Relaxed point defects in In3Ga3Ag2O12Au4 (C2/m)

Each is one defect in a periodic cell, named by the atoms that it adds and removes. Nearby atoms may have rearranged, and its site needn't be the most stable one. Unless it was free, the lattice is the bulk crystal's, which may come from another functional.

Ag in place of one Ga atom (Ag9Au16Ga11In12O48, charge -2), relaxed in r2SCAN:
96
Lattice="5.4451 -9.4231 -0.0024 5.4451 9.4231 -0.0024 -0.0054 0 12.4883" pbc="T T T"
In 2.721 -1.561 0.02
In 2.72 1.566 0.018
O 4.543 -7.844 1.14
O 4.523 -4.709 1.094
O 7.268 -3.12 1.143
O 1.788 0.003 1.117
O 7.256 0.003 1.069
O 7.268 3.125 1.143
O 4.523 4.713 1.095
O 4.543 7.85 1.14
O 1.819 -3.132 1.154
O 4.549 -1.579 1.162
O 4.548 1.583 1.161
O 1.819 3.137 1.153
Au 4.49 -7.726 3.2
Ag 4.53 -4.685 3.225
Au 1.846 -3.147 3.208
Au 7.245 -3.128 3.207
Au 4.554 -1.586 3.224
Ag 1.791 0.001 3.243
Ag 7.24 0.003 3.18
Au 4.551 1.587 3.224
Au 1.842 3.149 3.207
Au 7.244 3.131 3.207
Ag 4.53 4.687 3.226
Au 4.492 7.732 3.199
O 4.363 -7.511 5.202
O 1.854 -3.157 5.238
O 1.853 3.161 5.236
O 4.361 7.514 5.202
O 4.502 -4.663 5.348
O 7.227 -3.129 5.254
O 4.573 -1.602 5.271
O 2.13 0.002 5.298
O 7.16 0.002 5.27
O 4.571 1.606 5.271
O 7.226 3.133 5.253
O 4.502 4.668 5.349
Ga 5.443 -6.228 6.238
Ga 2.72 -4.709 6.24
Ga 5.443 -3.153 6.239
Ga 8.139 -1.554 6.213
Ag -0.001 0.002 6.209
Ga 5.443 0.002 6.239
Ga 8.139 1.557 6.213
Ga 5.443 3.156 6.239
Ga 2.72 4.714 6.24
Ga 5.443 6.233 6.239
Ga 2.748 -1.554 6.269
Ga 2.747 1.557 6.268
O 6.384 -4.665 7.13
O 6.384 4.669 7.13
O 9.033 -3.159 7.242
O 3.659 -3.128 7.227
O 6.316 -1.602 7.209
O 3.727 0.001 7.211
O 8.773 0.002 7.173
O 6.315 1.605 7.209
O 3.658 3.132 7.226
O 9.032 3.162 7.241
O 6.517 -7.521 7.271
O 6.516 7.526 7.272
Ag 9.096 0.001 9.232
Au 6.391 -7.728 9.275
Ag 6.356 -4.685 9.253
Au 9.042 -3.151 9.271
Au 3.643 -3.128 9.274
Au 6.335 -1.584 9.255
Ag 3.644 -0.001 9.301
Au 6.332 1.587 9.255
Au 3.64 3.129 9.273
Au 9.041 3.15 9.271
Ag 6.356 4.688 9.252
Au 6.389 7.728 9.276
O 6.346 -7.844 11.334
O 3.622 -3.12 11.337
O 9.069 -3.132 11.325
O 6.34 -1.578 11.317
O 6.339 1.583 11.318
O 3.621 3.125 11.336
O 9.069 3.137 11.325
O 6.346 7.848 11.336
O 6.365 -4.708 11.384
O 3.633 0.002 11.411
O 9.098 0.002 11.359
O 6.365 4.713 11.384
In 5.443 -6.271 12.482
In 2.718 -4.709 12.484
In 5.443 -3.144 12.483
In 8.166 -1.561 12.458
In -0.003 0.003 12.482
In 5.442 0.002 12.483
In 8.167 1.565 12.458
In 5.442 3.15 12.483
In 2.719 4.714 12.484
In 5.442 6.275 12.482

Ag in place of one Ga atom (Ag9Au16Ga11In12O48, charge -1, atomic moments summing to 1 μB), relaxed in r2SCAN:
96
Lattice="5.4451 -9.4231 -0.0024 5.4451 9.4231 -0.0024 -0.0054 0 12.4883" pbc="T T T"
In 2.723 -1.553 0.021
In 2.724 1.566 0.02
In 5.448 6.28 -0.003
O 4.544 -7.837 1.143
O 4.525 -4.705 1.092
O 7.27 -3.116 1.14
O 1.791 0.007 1.121
O 7.255 0.007 1.072
O 7.271 3.127 1.14
O 4.524 4.717 1.093
O 4.544 7.851 1.146
O 1.823 -3.128 1.157
O 4.552 -1.575 1.162
O 4.552 1.587 1.163
O 1.822 3.14 1.156
Au 4.508 -7.75 3.197
Ag 4.527 -4.682 3.218
Au 1.834 -3.134 3.212
Au 7.25 -3.126 3.198
Au 4.546 -1.585 3.221
Ag 1.789 0 3.249
Ag 7.246 0.004 3.188
Au 4.544 1.584 3.222
Au 1.834 3.138 3.211
Au 7.248 3.128 3.198
Ag 4.527 4.684 3.22
Au 4.51 7.754 3.2
O 4.412 -7.569 5.209
O 1.846 -3.148 5.249
O 7.236 -3.128 5.249
O 1.846 3.144 5.248
O 7.233 3.127 5.249
O 4.416 7.572 5.213
O 4.496 -4.669 5.343
O 4.548 -1.596 5.274
O 7.187 -0.001 5.298
O 4.547 1.593 5.275
O 4.496 4.668 5.346
O 1.945 -0.002 5.353
Ga 5.439 -6.216 6.235
Ga 8.162 -4.714 6.236
Ga 5.44 -3.154 6.237
Ga 8.144 -1.571 6.2
Ga 5.439 -0.002 6.237
Ag 10.885 -0.002 6.237
Ga 8.144 1.569 6.199
Ga 5.439 3.152 6.238
Ga 8.162 4.71 6.236
Ga 5.44 6.213 6.241
Ga 2.735 -1.572 6.28
Ga 2.735 1.568 6.279
O 6.383 -4.67 7.13
O 8.935 -0.001 7.125
O 6.383 4.666 7.133
O 3.647 -3.131 7.227
O 9.034 -3.148 7.229
O 6.332 -1.596 7.202
O 3.693 -0.003 7.179
O 6.33 1.592 7.202
O 3.644 3.126 7.227
O 9.033 3.146 7.227
O 6.463 -7.574 7.265
O 6.467 7.565 7.269
Ag 9.098 0.002 9.23
Au 6.383 -7.749 9.279
Ag 6.36 -4.682 9.256
Au 3.642 -3.127 9.278
Au 9.057 -3.134 9.267
Au 6.346 -1.585 9.255
Ag 3.64 -0.001 9.29
Au 6.345 1.584 9.254
Au 3.641 3.127 9.278
Au 9.056 3.136 9.265
Ag 6.36 4.683 9.259
Au 6.382 7.75 9.281
O 6.35 -7.837 11.334
O 3.625 -6.283 11.322
O 3.621 -3.115 11.336
O 9.07 -3.127 11.322
O 0.904 -1.575 11.338
O 6.342 -1.575 11.315
O 6.342 1.587 11.314
O 3.622 3.127 11.337
O 6.367 -4.705 11.383
O 3.637 0.005 11.406
O 9.101 0.005 11.357
O 6.366 4.717 11.385
In 5.444 -6.268 12.483
In 2.721 -4.706 12.483
In 5.443 -3.142 12.482
In 8.171 -1.553 12.461
In -0.002 0.006 12.484
In 5.444 0.006 12.482
In 8.171 1.565 12.457
In 5.444 3.154 12.483
In 2.721 4.717 12.482

Ag in place of one In atom (Ag9Au16Ga12In11O48, charge -2), loosely relaxed in r2SCAN:
96
Lattice="5.4451 -9.4231 -0.0024 5.4451 9.4231 -0.0024 -0.0054 0 12.4883" pbc="T T T"
In 8.215 -1.541 0.016
In 8.215 1.538 0.015
O 4.534 -4.706 1.081
O 4.547 -1.589 1.147
O 7.235 -0.002 1.122
O 4.546 1.582 1.147
O 4.534 4.7 1.08
O 1.84 -3.139 1.165
O 7.257 -3.135 1.157
O 1.959 -0.003 1.166
O 1.837 3.131 1.163
O 7.257 3.128 1.16
O 4.455 -7.669 1.262
O 4.454 7.661 1.264
Ag 4.528 -4.706 3.196
Au 1.832 -3.14 3.204
Au 7.25 -3.128 3.205
Au 4.548 -1.588 3.193
Ag 1.79 -0.002 3.214
Ag 7.261 -0.001 3.227
Au 4.548 1.589 3.193
Au 1.829 3.132 3.203
Au 7.248 3.125 3.205
Ag 4.528 4.701 3.196
Au 4.489 -7.755 3.254
Au 4.493 7.749 3.256
O 4.537 -7.827 5.304
O 4.506 -4.714 5.344
O 1.834 -3.123 5.263
O 7.266 -3.111 5.274
O 4.555 -1.595 5.258
O 1.785 0.002 5.333
O 4.554 1.599 5.258
O 1.834 3.127 5.262
O 7.264 3.115 5.273
O 4.505 4.719 5.343
O 4.538 7.832 5.305
O 7.228 0.002 5.362
Ga 5.441 -9.421 6.236
Ga 5.442 -6.261 6.237
Ga 2.719 -4.709 6.239
Ga 8.164 -4.709 6.236
Ga 5.443 -3.161 6.238
Ga 2.723 -1.55 6.221
Ga 5.442 0.002 6.237
Ga 2.723 1.554 6.22
Ga 5.442 3.166 6.237
Ga 5.442 6.265 6.238
Ga 8.162 -1.55 6.259
Ga 8.162 1.555 6.258
O 6.379 -4.714 7.132
O 3.657 0.002 7.117
O 9.1 0.003 7.144
O 6.379 4.718 7.132
O 6.347 -7.828 7.171
O 3.622 -3.112 7.203
O 9.052 -3.123 7.216
O 6.331 -1.595 7.219
O 6.33 1.599 7.218
O 3.621 3.115 7.203
O 9.051 3.127 7.215
O 6.347 7.832 7.172
Au 6.384 -7.754 9.22
Au 6.384 7.75 9.222
Ag 6.354 -4.703 9.279
Au 3.633 -3.13 9.272
Au 9.045 -3.137 9.276
Au 6.33 -1.588 9.285
Ag 3.62 -0.004 9.254
Ag 9.091 -0.001 9.264
Au 6.327 1.583 9.284
Au 3.631 3.126 9.272
Au 9.043 3.134 9.274
Ag 6.354 4.7 9.281
O 6.451 -7.665 11.211
O 6.451 7.661 11.212
O 3.647 -3.135 11.319
O 9.067 -3.137 11.318
O 6.358 -1.59 11.329
O 8.941 -0.003 11.312
O 6.357 1.582 11.328
O 3.648 3.126 11.319
O 9.065 3.131 11.314
O 6.37 -4.707 11.394
O 3.669 -0.005 11.361
O 6.37 4.7 11.396
In 5.449 -6.324 12.481
In 2.726 -4.716 12.484
In 5.449 -3.149 12.481
In 2.685 -1.545 12.465
Ag 0.005 -0.004 12.479
In 5.453 -0.003 12.483
In 2.685 1.538 12.463
In 5.451 3.141 12.483
In 2.725 4.706 12.483
In 5.454 6.318 12.484

Ag in place of one In atom (Ag9Au16Ga12In11O48, charge -1, atomic moments summing to 0.9 μB), loosely relaxed in r2SCAN:
96
Lattice="5.4451 -9.4231 -0.0024 5.4451 9.4231 -0.0024 -0.0054 0 12.4883" pbc="T T T"
In 8.204 -1.56 0.029
In 8.205 1.55 0.026
In 5.455 6.29 -0.001
O 4.531 -4.709 1.086
O 4.533 -1.583 1.147
O 1.819 -0.004 1.092
O 7.238 -0.003 1.109
O 4.533 1.575 1.146
O 4.53 4.695 1.089
O 4.502 -7.735 1.229
O 1.842 -3.133 1.157
O 7.256 -3.139 1.164
O 1.84 3.123 1.154
O 7.26 3.129 1.163
O 4.491 7.711 1.239
Au 4.525 -7.792 3.238
Ag 4.532 -4.707 3.203
Au 1.837 -3.125 3.204
Au 7.261 -3.128 3.214
Au 4.545 -1.586 3.198
Ag 1.768 -0.002 3.188
Ag 7.262 -0.001 3.226
Au 4.544 1.584 3.197
Au 1.837 3.124 3.201
Au 7.263 3.124 3.213
Ag 4.531 4.704 3.206
Au 4.52 7.783 3.245
O 4.531 -7.825 5.292
O 4.499 -4.713 5.345
O 1.825 -3.119 5.262
O 7.262 -3.108 5.276
O 4.549 -1.595 5.259
O 1.775 0.002 5.325
O 4.548 1.6 5.258
O 1.826 3.125 5.259
O 7.262 3.115 5.275
O 4.5 4.719 5.347
O 4.532 7.831 5.297
O 7.224 0.003 5.362
Ga 5.436 -6.26 6.236
Ga 8.158 -4.708 6.236
Ga 5.436 -3.161 6.238
Ga 2.715 -1.547 6.22
Ga 5.436 0.003 6.236
Ga 10.881 0.003 6.235
Ga 2.715 1.552 6.218
Ga 5.436 3.166 6.238
Ga 8.158 4.715 6.236
Ga 5.436 6.266 6.241
Ga 8.158 -1.547 6.261
Ga 8.158 1.552 6.259
O 6.373 -4.714 7.13
O 3.65 0.002 7.114
O 6.373 4.717 7.132
O 6.339 -7.825 7.181
O 3.612 -3.11 7.202
O 9.047 -3.121 7.218
O 6.323 -1.594 7.219
O 9.098 0.003 7.153
O 6.324 1.6 7.218
O 3.611 3.115 7.201
O 9.048 3.126 7.215
O 6.341 7.831 7.186
Au 6.376 -7.786 9.233
Au 6.373 7.789 9.24
Ag 6.362 -4.706 9.271
Au 3.636 -3.127 9.263
Au 9.062 -3.125 9.276
Au 6.352 -1.585 9.281
Ag 3.63 -0.001 9.251
Ag 9.125 0 9.289
Au 6.352 1.583 9.28
Au 3.636 3.125 9.263
Au 9.06 3.123 9.274
Ag 6.361 4.707 9.273
O 6.416 -7.721 11.239
O 6.405 7.723 11.248
O 3.644 -3.138 11.313
O 9.065 -3.132 11.322
O 6.371 -1.582 11.333
O 6.371 1.574 11.332
O 3.647 3.131 11.313
O 9.063 3.124 11.319
O 6.374 -4.704 11.388
O 3.667 -0.006 11.366
O 9.087 -0.006 11.386
O 6.373 4.699 11.39
In 2.704 1.548 12.448
In 5.45 -6.3 12.478
In 2.727 -4.716 12.483
In 5.448 -3.151 12.483
In 2.703 -1.559 12.45
Ag 0.007 -0.006 12.484
In 5.447 -0.004 12.483
In 5.449 3.143 12.483
In 2.727 4.708 12.483

Ga in place of one O atom (Ag8Au16Ga13In12O47, charge +1), loosely relaxed in r2SCAN:
96
Lattice="5.4451 -9.4231 -0.0024 5.4451 9.4231 -0.0024 -0.0054 0 12.4883" pbc="T T T"
In 5.481 -6.26 0.015
In 5.463 -3.143 0.023
In 8.191 -1.55 0.041
In 2.747 -1.546 0.039
In 0.031 0.008 0.044
In 5.481 -0.001 0.011
In 2.757 -4.704 0.052
In 8.203 1.567 0.056
In 5.457 6.272 0.098
O 1.956 3.218 0.965
O 4.569 -4.713 1.148
O 7.329 -3.205 1.084
O 7.264 0.004 1.148
O 1.844 0.053 1.125
O 4.541 1.597 1.133
O 4.366 4.637 1.072
O 4.599 -7.814 1.215
O 1.865 -3.11 1.228
O 4.579 -1.572 1.193
O 7.266 3.136 1.2
O 4.563 7.845 1.224
Ga 3 3.809 2.454
Au 7.297 -3.179 3.164
Au 4.579 -1.586 3.239
Ag 1.805 0.062 3.242
Au 4.528 1.594 3.205
Au 7.284 3.083 3.248
Au 4.561 -7.831 3.262
Ag 4.564 -4.746 3.264
Au 1.989 -3.033 3.273
Ag 7.238 -0.032 3.253
Ag 5.116 5.015 3.279
Au 4.54 7.86 3.266
Au 7.09 -6.384 4.445
O 7.254 -3.093 5.245
O 1.831 -3.124 5.317
O 4.537 -1.628 5.287
O 4.567 1.539 5.269
O 9.88 1.507 5.302
O 7.243 3.086 5.295
O 4.528 7.814 5.306
O 4.417 -4.708 5.379
O 1.74 -0.094 5.365
O 7.193 -0.032 5.368
O 4.53 4.728 5.39
Ga 8.182 -4.654 6.224
Ga 5.414 -3.189 6.245
Ga 2.705 1.446 6.245
Ga 5.417 3.143 6.241
Ga 5.324 -6.312 6.274
Ga 2.703 -1.596 6.292
Ga 8.133 -1.554 6.267
Ga 5.424 -0.039 6.264
Ga 10.844 -0.039 6.282
Ga 8.107 1.504 6.284
Ga 8.124 4.693 6.293
Ga 5.433 6.251 6.303
O 6.384 -4.765 7.062
O 3.638 -0.044 7.149
O 3.53 3.083 7.11
O 6.312 -7.863 7.209
O 9.025 -3.116 7.22
O 6.309 -1.636 7.235
O 9.058 -0.036 7.19
O 6.295 1.573 7.239
O 6.364 4.687 7.18
O 3.6 -3.135 7.268
O 9.015 3.083 7.255
O 6.309 7.797 7.274
Ag 6.274 -4.726 9.176
Au 3.622 3.083 9.152
Au 6.319 -7.864 9.266
Au 3.614 -3.128 9.322
Au 9.091 -3.077 9.255
Au 6.343 -1.61 9.294
Ag 3.643 -0.045 9.276
Ag 9.068 0.003 9.324
Au 6.346 1.575 9.294
Au 9.045 3.107 9.321
Ag 6.371 4.717 9.322
Au 6.338 7.819 9.338
O 3.705 3.089 11.19
O 6.333 -7.842 11.322
O 6.264 -4.69 11.284
O 6.379 -1.585 11.35
O 6.392 1.574 11.349
O 3.712 6.386 11.3
O 3.63 -6.289 11.38
O 3.627 -3.122 11.377
O 3.685 -0.03 11.388
O 9.114 0.012 11.448
O 6.359 7.831 11.397
O 6.376 4.745 11.464
In 8.165 -4.687 12.079
In 2.742 1.558 12.383
In 5.464 3.141 12.463

Ga in place of one O atom (Ag8Au16Ga13In12O47, charge +3), loosely relaxed in r2SCAN:
96
Lattice="5.4451 -9.4231 -0.0024 5.4451 9.4231 -0.0024 -0.0054 0 12.4883" pbc="T T T"
In 5.447 -3.16 0.01
In 2.731 -1.556 0.046
In 8.176 -1.562 0.034
In 0.013 0.008 0.029
In 5.439 -0.007 0.029
In 8.162 1.557 0.005
In 5.43 3.135 0.001
In 8.153 4.705 0.036
In 5.446 6.273 0.005
In 5.453 -6.284 0.091
In 2.724 4.684 0.081
O 4.522 -4.708 1.14
O 7.231 0.007 1.124
O 1.861 0.104 1.128
O 4.517 4.68 1.123
O 4.57 -7.845 1.192
O 1.812 -3.113 1.19
O 7.261 -3.142 1.196
O 4.541 -1.575 1.181
O 4.465 1.575 1.19
O 7.238 3.109 1.179
O 4.565 7.846 1.185
Ga 2.645 1.686 1.636
Au 7.097 -5.963 2.916
Au 4.553 -7.8 3.243
Ag 4.48 -4.669 3.242
Au 1.817 -3.137 3.247
Au 7.255 -3.126 3.239
Au 4.543 -1.568 3.241
Au 9.958 -1.586 3.236
Ag 7.282 -0.003 3.244
Au 7.26 3.138 3.234
Ag 4.546 4.756 3.239
Ag 1.655 -0.265 3.288
Au 4.678 1.592 3.278
O 7.248 -6.255 5.241
O 4.511 -7.79 5.277
O 1.815 -3.084 5.299
O 7.26 -3.089 5.274
O 4.545 -1.577 5.291
O 9.971 -1.563 5.286
O 4.557 1.642 5.294
O 7.255 3.153 5.285
O 4.508 4.768 5.35
O 4.485 -4.674 5.351
O 1.753 0.037 5.379
O 7.214 0.028 5.367
Ga 5.439 -6.209 6.206
Ga 8.136 -4.683 6.205
Ga 5.442 0.033 6.249
Ga 10.852 0.029 6.25
Ga 2.687 1.613 6.195
Ga 5.449 3.217 6.246
Ga 2.707 -4.68 6.269
Ga 5.432 -3.139 6.273
Ga 2.699 -1.519 6.26
Ga 8.155 -1.517 6.268
Ga 8.15 1.587 6.269
Ga 5.425 6.297 6.273
O 3.643 0.05 7.11
O 6.265 -7.78 7.193
O 6.363 -4.677 7.158
O 9.05 -3.077 7.245
O 6.346 -1.585 7.244
O 9.083 0.035 7.165
O 6.321 1.628 7.24
O 3.622 3.192 7.186
O 9.029 3.157 7.243
O 6.368 4.749 7.171
O 6.323 7.863 7.249
O 3.605 -3.1 7.251
Ag 3.965 -0.47 9.128
Au 5.969 -7.769 9.194
Au 3.751 3.443 9.192
Ag 6.342 -4.692 9.303
Au 3.606 -3.214 9.304
Au 9.067 -3.078 9.299
Au 6.438 -1.648 9.295
Au 0.906 -1.541 9.301
Ag 8.992 -0.024 9.288
Au 6.304 1.604 9.285
Au 9.002 3.165 9.298
Ag 6.405 4.766 9.285
In 2.729 1.465 10.541
O 6.233 -7.816 11.308
O 3.703 -0.119 11.324
O 6.301 1.568 11.344
O 3.631 3.2 11.304
O 3.632 -6.292 11.366
O 3.619 -3.153 11.359
O 9.055 -3.151 11.362
O 6.362 -1.609 11.35
O 0.928 -1.543 11.367
O 9.092 -0.004 11.408
O 6.356 4.706 11.396
O 6.401 -4.791 11.467

Ga in place of one O atom (Ag8Au16Ga13In12O47, charge +2, atomic moments summing to 0.9 μB), loosely relaxed in r2SCAN:
96
Lattice="5.4451 -9.4231 -0.0024 5.4451 9.4231 -0.0024 -0.0054 0 12.4883" pbc="T T T"
In 5.474 -6.261 0.03
In 5.456 -3.149 0.016
In 8.186 -1.553 0.035
In 2.74 -1.549 0.04
In 0.027 0.009 0.037
In 5.476 -0.006 0.003
In 2.747 -4.706 0.055
In 8.195 1.565 0.058
In 5.456 6.274 0.094
O 1.96 3.218 1.02
O 7.326 -3.212 1.091
O 1.837 0.052 1.126
O 4.533 1.599 1.143
O 4.359 4.625 1.113
O 4.595 -7.819 1.22
O 4.563 -4.711 1.153
O 1.853 -3.112 1.234
O 4.579 -1.575 1.198
O 7.253 -0.002 1.152
O 7.256 3.132 1.204
O 4.556 7.84 1.22
Ga 3.004 3.818 2.472
Au 7.311 -3.211 3.148
Au 4.592 -1.588 3.237
Ag 7.237 -0.03 3.246
Ag 1.798 0.051 3.239
Au 4.513 1.623 3.191
Au 7.28 3.084 3.248
Au 4.559 -7.826 3.265
Ag 4.54 -4.747 3.263
Au 1.984 -3.029 3.274
Au 9.986 -1.559 3.259
Ag 5.1 5.011 3.282
Au 7.054 -6.447 4.399
O 7.269 -3.112 5.218
O 4.562 1.549 5.247
O 1.836 -3.115 5.316
O 4.548 -1.629 5.278
O 9.907 1.541 5.311
O 7.248 3.089 5.294
O 4.537 7.822 5.301
O 4.421 -4.719 5.38
O 1.756 -0.074 5.367
O 7.205 -0.029 5.353
O 4.537 4.728 5.369
Ga 8.197 -4.65 6.221
Ga 5.419 -3.191 6.235
Ga 5.43 3.145 6.239
Ga 5.282 -6.291 6.327
Ga 2.713 -1.593 6.294
Ga 8.147 -1.553 6.26
Ga 5.44 -0.045 6.259
Ga 10.856 -0.029 6.28
Ga 2.738 1.433 6.266
Ga 8.109 1.509 6.285
Ga 8.12 4.701 6.295
Ga 5.442 6.263 6.303
O 6.397 -4.781 7.036
O 3.533 3.089 7.098
O 6.329 -7.824 7.187
O 9.033 -3.116 7.214
O 6.328 -1.649 7.22
O 3.662 -0.048 7.151
O 9.067 -0.024 7.18
O 6.294 1.568 7.231
O 6.359 4.694 7.177
O 3.61 -3.135 7.263
O 8.994 3.09 7.275
O 6.317 7.813 7.271
Ag 6.279 -4.73 9.174
Au 3.618 3.087 9.154
Au 6.33 -7.834 9.261
Au 3.615 -3.131 9.32
Au 9.092 -3.086 9.255
Au 6.356 -1.621 9.285
Ag 3.652 -0.053 9.282
Ag 9.072 0.006 9.318
Au 6.34 1.57 9.292
Au 9.037 3.106 9.338
Ag 6.359 4.72 9.325
Au 6.338 7.826 9.334
O 3.695 3.091 11.203
O 6.335 -7.828 11.325
O 6.266 -4.705 11.295
O 6.376 -1.595 11.345
O 6.384 1.571 11.348
O 3.707 6.373 11.307
O 3.618 -3.126 11.377
O 3.679 -0.029 11.394
O 9.108 0.012 11.446
O 9.07 3.133 11.388
O 6.355 7.834 11.392
O 6.36 4.742 11.471
In 8.16 -4.691 12.093
In 2.737 1.555 12.392
In 5.461 3.135 12.463

Ga in place of one Ag atom (Ag7Au16Ga13In12O48, charge +2), loosely relaxed in r2SCAN:
96
Lattice="5.4451 -9.4231 -0.0024 5.4451 9.4231 -0.0024 -0.0054 0 12.4883" pbc="T T T"
In 8.179 -1.569 -0.004
In 2.734 1.561 0.049
In 2.73 -1.574 0.1
O 4.541 -4.725 1.104
O 7.257 -0.006 1.093
O 4.535 4.708 1.102
O 4.548 -7.846 1.164
O 1.821 -3.143 1.182
O 7.291 -3.145 1.164
O 4.564 -1.59 1.183
O 4.559 1.576 1.17
O 1.824 3.112 1.177
O 7.294 3.113 1.161
O 4.58 7.847 1.166
O 1.754 0.034 1.437
Au 4.513 -7.815 3.2
Ag 4.531 -4.679 3.214
Au 1.845 -3.136 3.22
Au 7.314 -3.149 3.21
Au 4.585 -1.617 3.222
Ag 7.213 -0.021 3.204
Ga 1.289 0.332 3.221
Au 4.58 1.591 3.211
Au 1.841 3.046 3.208
Au 7.326 3.092 3.206
Ag 4.542 4.694 3.21
Au 4.62 7.866 3.205
O 1.711 0.048 5.016
O 4.531 -7.824 5.24
O 1.829 3.097 5.241
O 4.565 7.843 5.246
O 4.514 -4.72 5.337
O 1.84 -3.112 5.263
O 7.289 -3.122 5.259
O 4.547 -1.617 5.265
O 7.213 -0.005 5.33
O 4.547 1.607 5.255
O 7.287 3.107 5.256
O 4.511 4.717 5.33
Ga 5.441 -6.265 6.239
Ga 2.74 -1.596 6.213
Ga 8.146 -1.546 6.237
Ga 5.422 -0.005 6.216
Ga 10.859 -0.001 6.24
Ga 8.134 1.542 6.249
Ga 2.73 1.582 6.212
Ga 5.444 3.168 6.237
Ga 5.456 6.267 6.227
Ga 2.737 -4.727 6.255
Ga 5.449 -3.175 6.252
Ga 2.742 4.73 6.253
O 3.558 -0.003 7.041
O 6.398 -4.734 7.12
O 9.087 0.002 7.117
O 6.388 4.719 7.119
O 3.624 -3.138 7.223
O 9.085 -3.091 7.2
O 6.32 -1.597 7.205
O 0.933 -1.529 7.159
O 0.912 1.541 7.162
O 6.312 1.589 7.202
O 3.611 3.128 7.207
O 9.075 3.093 7.205
Ag 6.374 -4.726 9.259
Au 3.613 -3.117 9.288
Au 6.329 -1.59 9.265
Au 0.947 -1.533 9.265
Ag 3.613 -0.015 9.265
Ag 9.084 -0.01 9.258
Au 0.928 1.534 9.26
Au 6.316 1.578 9.26
Au 3.609 3.107 9.271
Au 9.086 3.102 9.26
Ag 6.37 4.719 9.259
Au 3.65 6.318 9.262
O 3.622 -3.116 11.345
O 6.349 -1.588 11.321
O 6.333 1.571 11.314
O 3.626 3.109 11.33
O 9.082 3.116 11.312
O 3.643 6.3 11.317
O 6.384 -4.722 11.385
O 0.948 -1.555 11.365
O 9.104 -0.011 11.383
O 0.933 1.549 11.354
O 6.382 4.705 11.384
O 3.582 -0.02 11.466
In 5.449 -6.279 12.465
In 2.736 -4.72 12.48
In 5.453 -3.156 12.481
In 0.006 -0.005 12.486
In 5.445 -0.011 12.48
In 8.161 1.551 12.453
In 5.455 3.145 12.483
In 2.74 4.708 12.47
In 5.456 6.268 12.469

Ga in place of one Ag atom (Ag7Au16Ga13In12O48, charge +1, atomic moments summing to 0.9 μB), loosely relaxed in r2SCAN:
96
Lattice="5.4451 -9.4231 -0.0024 5.4451 9.4231 -0.0024 -0.0054 0 12.4883" pbc="T T T"
In 8.188 -1.571 -0.004
In 2.741 1.549 0.032
In 2.736 -1.567 0.076
O 4.547 -7.839 1.138
O 4.542 -4.724 1.1
O 7.262 -0.009 1.093
O 4.537 4.704 1.099
O 1.828 -3.148 1.172
O 7.293 -3.145 1.163
O 4.576 -1.595 1.173
O 4.567 1.574 1.164
O 1.829 3.115 1.158
O 7.292 3.109 1.159
O 4.578 7.834 1.156
O 1.782 0.012 1.313
Ag 4.523 -4.688 3.214
Au 1.835 -3.137 3.218
Au 7.299 -3.143 3.211
Au 4.563 -1.602 3.216
Ag 7.224 -0.014 3.208
Ga 1.335 0.349 3.219
Au 4.563 1.588 3.209
Au 9.947 1.615 3.2
Au 1.839 3.069 3.21
Au 7.3 3.093 3.208
Ag 4.532 4.705 3.211
Au 4.609 7.855 3.207
O 1.743 0.025 5.137
O 4.522 -7.814 5.268
O 4.507 -4.713 5.341
O 1.833 -3.117 5.265
O 7.28 -3.122 5.261
O 4.55 -1.61 5.263
O 7.217 -0.004 5.337
O 4.548 1.606 5.256
O 1.826 3.113 5.264
O 7.276 3.11 5.26
O 4.506 4.716 5.335
O 4.555 7.834 5.26
Ga 5.436 -6.261 6.246
Ga 5.441 -3.167 6.249
Ga 2.727 -1.569 6.209
Ga 8.154 -1.548 6.238
Ga 5.427 -0.003 6.223
Ga 10.869 0.001 6.238
Ga 2.723 1.565 6.216
Ga 5.439 3.167 6.238
Ga 5.448 6.266 6.234
Ga 2.725 -4.716 6.251
Ga 8.145 1.546 6.25
Ga 2.73 4.721 6.251
O 6.384 -4.719 7.127
O 3.596 -0.002 7.077
O 9.092 -0.001 7.126
O 6.379 4.715 7.125
O 3.614 -3.121 7.219
O 9.071 -3.104 7.206
O 0.919 -1.551 7.179
O 6.326 -1.595 7.208
O 0.905 1.559 7.182
O 6.318 1.591 7.204
O 3.612 3.12 7.209
O 9.059 3.113 7.211
Ag 6.365 -4.718 9.26
Au 3.617 -3.117 9.283
Au 9.081 -3.119 9.263
Au 0.932 -1.56 9.267
Au 6.341 -1.591 9.267
Ag 3.615 -0.013 9.266
Ag 9.09 -0.013 9.259
Au 0.92 1.559 9.262
Au 6.329 1.579 9.261
Au 3.62 3.109 9.271
Au 9.069 3.121 9.262
Ag 6.365 4.716 9.261
O 3.626 -3.12 11.343
O 0.941 -1.574 11.349
O 6.359 -1.593 11.322
O 0.93 1.556 11.338
O 6.344 1.571 11.313
O 3.632 3.106 11.328
O 9.077 3.122 11.309
O 3.64 6.289 11.318
O 6.385 -4.718 11.378
O 3.619 -0.021 11.434
O 9.107 -0.016 11.377
O 6.385 4.698 11.382
In 5.452 -6.275 12.458
In 2.737 -4.723 12.482
In 5.459 -3.162 12.481
In 0.011 -0.009 12.482
In 5.456 -0.012 12.478
In 8.169 1.547 12.453
In 5.459 3.142 12.483
In 2.739 4.701 12.472
In 5.458 6.259 12.468
